Relaxed structures: CH on HgI2

In the stack, the two sheets are strained by up to about 3% to share a cell.

The stack (C64H64Hg9I18), relaxed in r2SCAN+rVV10:
155
Lattice="13.2216 0 0 4.568 13.1535 0 0 0 23.1838" pbc="T T F"
I 2.204 0 7.01
I 6.611 0 7.01
I 11.018 0 7.01
I 2.257 4.385 7.01
I 6.664 4.385 7.01
I 11.072 4.385 7.01
I 6.718 8.769 7.01
I 11.125 8.769 7.01
I 15.533 8.769 7.01
Hg 0 0 8.794
Hg 8.815 0.002 8.793
Hg 4.461 4.385 8.793
Hg 8.869 4.384 8.794
Hg 13.274 4.385 8.794
Hg 4.515 8.769 8.794
Hg 8.921 8.77 8.794
Hg 13.329 8.768 8.793
Hg 8.975 13.152 8.793
I 4.434 2.191 10.588
I 8.841 2.192 10.586
I 13.249 2.194 10.587
I 4.488 6.577 10.588
I 8.895 6.576 10.588
I 13.301 6.577 10.587
I 4.541 10.961 10.588
I 8.949 10.96 10.588
I 13.356 10.962 10.587
H 4.08 0.716 13.51
H 10.692 0.717 13.508
H 6.433 1.539 13.508
H 13.043 1.538 13.514
H 2.173 2.361 13.509
H 8.784 2.362 13.516
H 4.524 3.185 13.512
H 11.135 3.183 13.508
H 6.876 4.005 13.508
H 13.487 4.006 13.509
H 2.616 4.828 13.508
H 9.227 4.827 13.509
H 4.969 5.648 13.512
H 11.578 5.65 13.509
H 7.318 6.472 13.51
H 13.932 6.471 13.514
H 3.059 7.294 13.51
H 9.672 7.295 13.512
H 5.411 8.116 13.509
H 12.021 8.116 13.509
H 7.762 8.938 13.508
H 14.373 8.938 13.508
H 3.502 9.759 13.51
H 10.115 9.76 13.51
H 5.856 10.582 13.511
H 12.463 10.582 13.513
H 8.204 11.405 13.513
H 14.818 11.404 13.51
H 10.557 12.226 13.508
H 17.167 12.227 13.51
H 6.298 13.048 13.508
H 12.908 13.049 13.508
C 4.081 0.717 14.617
C 10.692 0.717 14.616
C 6.432 1.539 14.616
C 13.043 1.539 14.619
C 2.173 2.361 14.616
C 8.783 2.361 14.62
C 4.524 3.184 14.618
C 11.135 3.183 14.616
C 6.876 4.006 14.616
C 13.486 4.006 14.617
C 2.616 4.827 14.616
C 9.227 4.827 14.617
C 4.968 5.649 14.618
C 11.579 5.65 14.616
C 7.319 6.472 14.616
C 13.93 6.472 14.619
C 3.06 7.294 14.617
C 9.671 7.294 14.618
C 5.411 8.116 14.616
C 12.022 8.116 14.616
C 7.763 8.938 14.616
C 14.373 8.938 14.616
C 3.503 9.76 14.617
C 10.114 9.76 14.617
C 5.855 10.582 14.617
C 12.465 10.582 14.618
C 8.205 11.404 14.619
C 14.817 11.404 14.617
C 10.557 12.226 14.616
C 17.168 12.227 14.617
C 6.297 13.048 14.616
C 12.908 13.048 14.616
C 0.31 0.171 15.08
C 6.921 0.171 15.078
C 2.661 0.993 15.078
C 9.272 0.993 15.079
C 5.013 1.815 15.079
C 11.623 1.815 15.079
C 7.364 2.637 15.08
C 13.975 2.637 15.079
C 3.105 3.459 15.079
C 9.716 3.459 15.08
C 5.456 4.281 15.08
C 12.067 4.282 15.078
C 7.808 5.104 15.079
C 14.419 5.104 15.079
C 3.548 5.925 15.079
C 10.159 5.925 15.079
C 5.9 6.748 15.079
C 12.511 6.748 15.08
C 8.251 7.57 15.079
C 14.862 7.57 15.08
C 3.992 8.392 15.079
C 10.603 8.392 15.079
C 6.343 9.214 15.078
C 12.954 9.214 15.079
C 8.694 10.036 15.079
C 15.305 10.036 15.079
C 4.435 10.858 15.079
C 11.046 10.858 15.079
C 6.786 11.68 15.08
C 13.397 11.68 15.079
C 9.138 12.502 15.079
C 15.748 12.503 15.079
H 0.31 0.171 16.186
H 6.921 0.171 16.185
H 2.661 0.993 16.185
H 9.273 0.992 16.186
H 5.013 1.815 16.186
H 11.623 1.815 16.186
H 7.363 2.638 16.186
H 13.975 2.638 16.186
H 3.104 3.46 16.186
H 9.716 3.46 16.186
H 5.457 4.281 16.186
H 12.067 4.281 16.185
H 7.808 5.103 16.185
H 14.419 5.103 16.186
H 3.548 5.926 16.186
H 10.159 5.925 16.186
H 5.9 6.748 16.186
H 12.51 6.748 16.186
H 8.251 7.57 16.186
H 14.862 7.57 16.186
H 3.992 8.392 16.186
H 10.603 8.392 16.186
H 6.343 9.214 16.185
H 12.954 9.213 16.186
H 8.694 10.036 16.186
H 15.305 10.036 16.186
H 4.435 10.858 16.186
H 11.045 10.858 16.186
H 6.786 11.681 16.186
H 13.397 11.681 16.186
H 9.138 12.503 16.186
H 15.748 12.503 16.185
